Relaxed crystal structures

MgHgZn2Se4 (I-4), relaxed in r2SCAN:
{"group": "I-4", "cell": {"a": 5.89, "c": 11.596}, "sites": [["Zn", "2a", 0, 0, 0], ["Hg", "2b", 0, 0, 0.5], ["Zn", "2c", 0, 0.5, 0.25], ["Mg", "2d", 0, 0.5, 0.75], ["Se", "8g", 0.2259, 0.2422, 0.1286]]}
